Relaxed structures: Fm-3m NbC(100) on P63/mmc Ru(0001)

3 cells of NbC(100) on 5 of Ru(0001), with [001] along [1-100]; the film is strained by +4.5% and +0.5% in the plane and −0.7% along its normal. The learned potential PET-MAD placed the film on the substrate, for up to three pairs of terminations. DFT then relaxed up to 6 Å on each side of the interface, with the rest of the substrate held and the rest of the film rigid, and the same atoms of each slab alone.

The interface (18 C, 18 Nb and 30 Ru atoms), relaxed in r2SCAN+rVV10:
66
Lattice="0 4.6751 0 -6.7479 -2.3375 0 0 0 38.4" pbc="T T F"
Ru -6.747 -0.78 7.284
Ru -4.048 -0.78 7.284
Ru -5.397 1.557 7.284
Ru -2.698 1.557 7.284
Ru -1.349 3.895 7.284
Ru -5.398 -1.558 9.336
Ru -4.049 0.779 9.336
Ru -1.349 0.779 9.336
Ru -2.699 3.117 9.336
Ru 0 3.117 9.336
Ru -4.049 -0.78 11.488
Ru -5.399 1.557 11.488
Ru -2.7 1.557 11.488
Ru -0.001 1.557 11.488
Ru -1.35 3.895 11.488
Ru -5.396 -1.563 13.629
Ru -4.044 0.782 13.63
Ru -1.365 0.775 13.626
Ru -2.717 3.12 13.628
Ru -0.005 3.115 13.611
Ru -0.003 1.535 15.705
Ru -5.38 1.561 15.749
Ru -1.37 3.899 15.746
Ru -4.062 -0.761 15.75
Ru -2.69 1.574 15.75
Ru -0.006 3.105 17.737
Ru -5.465 -1.565 17.879
Ru -1.293 0.772 17.876
Ru -4.042 0.913 17.919
Ru -2.716 3.252 17.921
C -0.004 1.677 19.484
C -2.273 -0.665 19.897
C -4.484 1.674 19.897
Nb -4.443 -0.63 20.128
Nb -2.311 1.707 20.127
Nb -0.004 4.096 20.105
C -4.498 -0.623 22.249
Nb -2.224 -0.635 22.218
Nb -4.532 1.7 22.219
Nb -0.005 1.708 22.243
C -0.005 4.038 22.228
C -2.258 1.713 22.251
Nb -4.497 -0.625 24.42
C -2.254 -0.629 24.43
C -4.503 1.698 24.43
Nb -2.262 1.704 24.419
C -0.005 1.703 24.42
Nb -0.004 4.04 24.422
C -4.504 -0.636 26.647
Nb -2.254 -0.636 26.647
Nb -4.504 1.701 26.647
C -2.254 1.701 26.647
Nb -0.005 1.701 26.647
C -0.005 4.039 26.647
Nb -4.503 -0.634 28.832
Nb -2.254 1.703 28.832
Nb -0.004 4.041 28.832
C -2.254 -0.634 28.893
C -4.503 1.703 28.893
C -0.005 1.703 28.893
Nb -2.254 -0.633 30.936
Nb -4.503 1.705 30.936
Nb -0.005 1.705 30.936
C -4.502 -0.636 31.135
C -2.253 1.702 31.135
C -0.003 4.04 31.135

The strained slab of Fm-3m NbC(100) alone (18 C and 18 Nb atoms), relaxed in r2SCAN+rVV10:
36
Lattice="0 4.6751 0 -6.7479 -2.3375 0 0 0 25.6" pbc="T T F"
C -2.254 -0.668 7.227
C -4.503 1.67 7.227
C -0.005 1.67 7.227
Nb -4.503 -0.668 7.388
Nb -2.254 1.67 7.388
Nb -0.005 4.007 7.388
C -4.503 -0.668 9.445
C -2.254 1.67 9.445
C -0.004 4.007 9.445
Nb -2.253 -0.668 9.499
Nb -4.503 1.669 9.499
Nb -0.004 1.669 9.499
Nb -4.501 -0.672 11.672
C -2.251 -0.672 11.704
C -4.501 1.666 11.704
Nb -2.251 1.666 11.672
C -0.002 1.666 11.704
Nb -0.002 4.004 11.672
C -4.504 -0.668 13.912
Nb -2.255 -0.668 13.912
Nb -4.504 1.67 13.912
C -2.255 1.67 13.912
Nb -0.005 1.67 13.912
C -0.005 4.007 13.912
Nb -4.503 -0.666 16.097
Nb -2.254 1.672 16.097
Nb -0.004 4.009 16.097
C -2.254 -0.666 16.158
C -4.503 1.671 16.158
C -0.005 1.672 16.158
Nb -2.254 -0.665 18.202
Nb -4.504 1.673 18.202
Nb -0.005 1.673 18.202
C -4.502 -0.667 18.4
C -2.253 1.67 18.4
C -0.004 4.008 18.4
